Relaxed structures: Fd-3m LaRu2(100) on Fm-3m LiF(100)

1 cell of LaRu2(100) on 4 of LiF(100), with [01-1] along [011]; the film is strained by +3.6% and +3.6% in the plane and −7.7% along its normal. The learned potential PET-MAD placed the film on the substrate, for up to three pairs of terminations. DFT then relaxed up to 6 Å on each side of the interface, with the rest of the substrate held and the rest of the film rigid, and the same atoms of each slab alone.

The interface (36 F, 7 La, 36 Li and 14 Ru atoms), relaxed in r2SCAN+rVV10:
93
Lattice="5.6093 0 0 0 5.6093 0 0 0 43.2" pbc="T T F"
F 1.407 1.402 6.688
F 4.212 1.402 6.688
F 1.407 4.207 6.688
F 4.212 4.207 6.688
Li 0.002 2.803 6.771
Li 2.806 2.803 6.771
Li 0.002 5.607 6.771
Li 2.806 5.607 6.771
F 0.003 0 8.715
F 2.807 0 8.715
Li 1.407 1.404 8.704
Li 4.211 1.404 8.704
F 0.003 2.804 8.715
F 2.807 2.804 8.715
Li 1.407 4.209 8.704
Li 4.211 4.209 8.704
Li 0 0 10.704
Li 2.805 0 10.704
F 1.402 1.402 10.704
F 4.207 1.402 10.704
Li 0 2.805 10.704
Li 2.805 2.805 10.704
F 1.402 4.207 10.704
F 4.207 4.207 10.704
F 0 0 12.687
F 2.805 0 12.687
Li 1.402 1.402 12.687
Li 4.207 1.402 12.687
F 0 2.805 12.687
F 2.805 2.805 12.687
Li 1.402 4.207 12.687
Li 4.207 4.207 12.687
Li 0 0 14.67
Li 2.805 0 14.67
F 1.402 1.402 14.67
F 4.207 1.402 14.67
Li 0 2.805 14.67
Li 2.805 2.805 14.67
F 1.402 4.207 14.67
F 4.207 4.207 14.67
F 0 0 16.653
F 2.805 0 16.653
Li 1.402 1.402 16.653
Li 4.207 1.402 16.653
F 0 2.805 16.653
F 2.805 2.805 16.653
Li 1.402 4.207 16.653
Li 4.207 4.207 16.653
F 1.397 1.402 18.645
F 4.211 1.402 18.645
Li 2.804 2.809 18.645
Li 5.609 2.812 18.639
F 1.399 4.206 18.637
F 4.209 4.207 18.637
Li 2.804 5.603 18.644
Li 5.609 5.6 18.639
Li 1.354 1.401 20.621
Li 4.254 1.401 20.621
F -0.001 2.826 20.644
F 2.804 2.823 20.611
Li 1.371 4.205 20.647
Li 4.237 4.206 20.648
F -0.001 5.585 20.645
F 2.804 5.589 20.611
Li 2.805 0.066 22.475
Li 2.805 2.736 22.475
F 1.431 1.401 22.552
F 4.177 1.4 22.551
F 1.476 4.205 22.798
F 4.131 4.206 22.792
Li 5.606 0.02 22.896
Li 5.608 2.782 22.899
Ru 1.395 1.398 25.218
Ru 4.21 1.407 25.221
La 2.79 4.205 25.292
Ru 5.6 2.998 26.542
Ru 5.6 5.423 26.548
La 2.791 1.396 27.57
Ru 1.485 4.201 28.395
Ru 4.103 4.2 28.385
La 5.585 1.403 29.325
Ru 2.78 2.816 30.245
Ru 2.772 0.01 30.258
La 5.579 4.219 31.138
Ru 1.394 1.404 32.019
Ru 4.171 1.413 32.034
La 2.776 4.21 32.871
Ru 5.586 5.551 33.816
Ru 5.578 2.599 33.97
La 2.78 1.358 34.771
Ru 1.484 4.028 35.475
Ru 4.085 4.019 35.473
La 5.589 0.306 36.601

The strained slab of Fd-3m LaRu2(100) alone (7 La and 14 Ru atoms), relaxed in r2SCAN+rVV10:
21
Lattice="5.6093 0 0 0 5.6093 0 0 0 25.6" pbc="T T F"
Ru 1.45 1.392 7.127
Ru 4.186 1.394 7.132
La 2.796 4.193 7.127
Ru 0 2.995 8.394
Ru 5.606 5.403 8.398
La 2.797 1.382 9.485
Ru 1.502 4.189 10.269
Ru 4.103 4.191 10.255
La 5.59 1.392 11.223
Ru 2.785 2.803 12.14
Ru 2.777 5.606 12.153
La 5.583 4.205 13.033
Ru 1.398 1.39 13.914
Ru 4.175 1.399 13.928
La 2.78 4.196 14.766
Ru 5.591 5.537 15.711
Ru 5.582 2.585 15.865
La 2.784 1.344 16.665
Ru 1.488 4.014 17.37
Ru 4.089 4.005 17.368
La 5.593 0.292 18.496

The interface (36 F, 7 La, 36 Li and 14 Ru atoms), relaxed in r2SCAN+rVV10:
93
Lattice="5.6093 0 0 0 5.6093 0 0 0 44.8" pbc="T T F"
F 1.407 1.402 7.264
F 4.212 1.402 7.264
Li 0.002 2.803 7.346
Li 2.806 2.803 7.346
F 1.407 4.207 7.264
F 4.212 4.207 7.264
Li 0.002 5.607 7.346
Li 2.806 5.607 7.346
F 0.003 0 9.29
F 2.807 0 9.29
Li 1.407 1.404 9.279
Li 4.211 1.404 9.279
F 0.003 2.804 9.29
F 2.807 2.804 9.29
Li 1.407 4.209 9.279
Li 4.211 4.209 9.279
Li 0 0 11.279
Li 2.805 0 11.279
F 1.402 1.402 11.279
F 4.207 1.402 11.279
Li 0 2.805 11.279
Li 2.805 2.805 11.279
F 1.402 4.207 11.279
F 4.207 4.207 11.279
F 0 0 13.262
F 2.805 0 13.262
Li 1.402 1.402 13.262
Li 4.207 1.402 13.262
F 0 2.805 13.262
F 2.805 2.805 13.262
Li 1.402 4.207 13.262
Li 4.207 4.207 13.262
Li 0 0 15.246
Li 2.805 0 15.246
F 1.402 1.402 15.246
F 4.207 1.402 15.246
Li 0 2.805 15.246
Li 2.805 2.805 15.246
F 1.402 4.207 15.246
F 4.207 4.207 15.246
F 0 0 17.229
F 2.805 0 17.229
Li 1.402 1.402 17.229
Li 4.207 1.402 17.229
F 0 2.805 17.229
F 2.805 2.805 17.229
Li 1.402 4.207 17.229
Li 4.207 4.207 17.229
Li 0.002 0.004 19.219
Li 2.803 0.004 19.219
F 1.403 1.406 19.214
F 4.207 1.409 19.22
Li 0.007 2.804 19.218
Li 2.799 2.804 19.218
F 1.403 4.206 19.214
F 4.207 4.203 19.22
F 0.013 0.003 21.185
F 2.793 0.003 21.186
Li 1.403 1.429 21.235
Li 4.207 1.451 21.193
F 0.022 2.806 21.219
F 2.783 2.806 21.219
Li 1.403 4.185 21.191
Li 4.207 4.163 21.199
F 4.207 4.218 23.101
Li 2.875 5.599 23.055
Li 5.541 5.599 23.052
F 4.209 1.385 23.176
F 1.402 1.337 23.288
Li 2.81 2.85 23.42
Li 5.606 2.849 23.417
F 1.402 4.278 23.377
Ru 4.21 1.538 25.566
La 1.398 5.521 25.876
Ru 0.128 2.578 27.033
Ru 2.672 2.591 27.017
La 4.192 5.247 27.83
Ru 1.385 1.009 28.706
Ru 1.38 3.964 28.788
La 4.181 2.371 29.67
Ru 2.777 5.168 30.59
Ru 5.582 5.154 30.576
La 1.367 2.35 31.463
Ru 4.179 3.75 32.342
Ru 4.171 0.944 32.355
La 1.36 5.157 33.257
Ru 3.003 2.354 34.191
Ru 5.54 2.354 34.238
La 4.169 5.157 35.184
Ru 1.452 1.147 35.977
Ru 1.459 3.559 35.987
La 4.4 2.356 37.145
Ru 0.477 5.154 37.399

The strained slab of Fd-3m LaRu2(100) alone (7 La and 14 Ru atoms), relaxed in r2SCAN+rVV10:
21
Lattice="5.6093 0 0 0 5.6093 0 0 0 25.6" pbc="T T F"
Ru 4.221 1.8 6.872
La 1.402 5.56 7.245
Ru 0.136 2.724 8.367
Ru 2.676 2.723 8.359
La 4.201 5.445 9.169
Ru 1.396 1.161 9.998
Ru 1.395 4.135 10.141
La 4.193 2.56 11.021
Ru 5.59 5.336 11.912
Ru 2.784 5.351 11.925
La 1.375 2.533 12.799
Ru 4.178 1.126 13.691
Ru 4.186 3.932 13.678
La 1.367 5.34 14.593
Ru 3.01 2.537 15.527
Ru 5.548 2.537 15.573
La 4.177 5.339 16.52
Ru 1.459 1.33 17.312
Ru 1.467 3.741 17.323
La 4.407 2.538 18.481
Ru 0.485 5.336 18.735

The interface (36 F, 7 La, 36 Li and 14 Ru atoms), relaxed in r2SCAN+rVV10:
93
Lattice="5.6093 0 0 0 5.6093 0 0 0 43.2" pbc="T T F"
F 1.407 1.402 6.726
F 4.212 1.402 6.726
F 1.407 4.207 6.726
F 4.212 4.207 6.726
Li 0.002 2.803 6.809
Li 2.806 2.803 6.809
Li 0.002 5.607 6.809
Li 2.806 5.607 6.809
Li 1.407 1.404 8.742
Li 4.211 1.404 8.742
Li 1.407 4.209 8.742
Li 4.211 4.209 8.742
F 0.003 0 8.753
F 2.807 0 8.753
F 0.003 2.804 8.753
F 2.807 2.804 8.753
Li 0 0 10.742
Li 2.805 0 10.742
F 1.402 1.402 10.742
F 4.207 1.402 10.742
Li 0 2.805 10.742
Li 2.805 2.805 10.742
F 1.402 4.207 10.742
F 4.207 4.207 10.742
F 0 0 12.725
F 2.805 0 12.725
Li 1.402 1.402 12.725
Li 4.207 1.402 12.725
F 0 2.805 12.725
F 2.805 2.805 12.725
Li 1.402 4.207 12.725
Li 4.207 4.207 12.725
Li 0 0 14.708
Li 2.805 0 14.708
F 1.402 1.402 14.708
F 4.207 1.402 14.708
Li 0 2.805 14.708
Li 2.805 2.805 14.708
F 1.402 4.207 14.708
F 4.207 4.207 14.708
F 0 0 16.691
F 2.805 0 16.691
Li 1.402 1.402 16.691
Li 4.207 1.402 16.691
F 0 2.805 16.691
F 2.805 2.805 16.691
Li 1.402 4.207 16.691
Li 4.207 4.207 16.691
Li 2.804 0 18.68
Li 5.609 0.003 18.68
F 1.401 1.401 18.673
F 4.207 1.401 18.673
Li 0 2.794 18.674
Li 2.804 2.798 18.686
F 1.399 4.201 18.683
F 4.209 4.201 18.682
F 2.804 0.019 20.645
F 0 0.022 20.666
Li 1.372 1.396 20.674
Li 4.235 1.396 20.674
F -0.001 2.766 20.684
F 2.804 2.77 20.67
Li 1.351 4.198 20.665
Li 4.257 4.197 20.664
Li 2.806 5.505 22.484
Li 2.805 2.901 22.574
F 1.409 4.203 22.569
F 4.201 4.202 22.567
F 1.462 1.381 22.89
F 4.141 1.38 22.888
Li 0 2.866 22.879
Li 5.607 5.526 22.951
La 2.793 1.19 25.288
Ru 1.214 4.44 26.259
Ru 4.366 4.436 26.258
La 5.593 1.811 27.141
Ru 2.785 3.261 27.828
Ru 2.785 0.403 27.945
La 5.583 4.688 28.912
Ru 1.43 1.911 29.729
Ru 4.134 1.91 29.735
La 2.769 4.733 30.624
Ru 5.58 0.523 31.503
Ru 5.572 3.326 31.516
La 2.772 1.924 32.48
Ru 4.251 4.724 33.347
Ru 1.312 4.732 33.359
La 5.586 1.923 34.163
Ru 2.78 0.332 35.29
Ru 2.783 3.521 35.287
La 5.584 4.734 36.471
Ru 1.329 1.928 36.559
Ru 4.28 1.922 36.552

The strained slab of Fd-3m LaRu2(100) alone (7 La and 14 Ru atoms), relaxed in r2SCAN+rVV10:
21
Lattice="5.6093 0 0 0 5.6093 0 0 0 25.6" pbc="T T F"
La 2.777 0.367 6.866
Ru 1.318 4.431 8.243
Ru 4.235 4.424 8.239
La 5.577 1.737 8.935
Ru 2.773 2.975 9.784
Ru 2.769 0.397 9.877
La 5.57 4.612 10.836
Ru 1.354 1.848 11.691
Ru 4.182 1.848 11.697
La 2.756 4.646 12.573
Ru 5.568 0.436 13.453
Ru 5.56 3.24 13.466
La 2.759 1.837 14.429
Ru 1.3 4.645 15.308
Ru 4.239 4.637 15.296
La 5.574 1.836 16.113
Ru 2.768 0.245 17.239
Ru 2.771 3.434 17.236
La 5.572 4.647 18.42
Ru 1.317 1.842 18.508
Ru 4.267 1.836 18.501
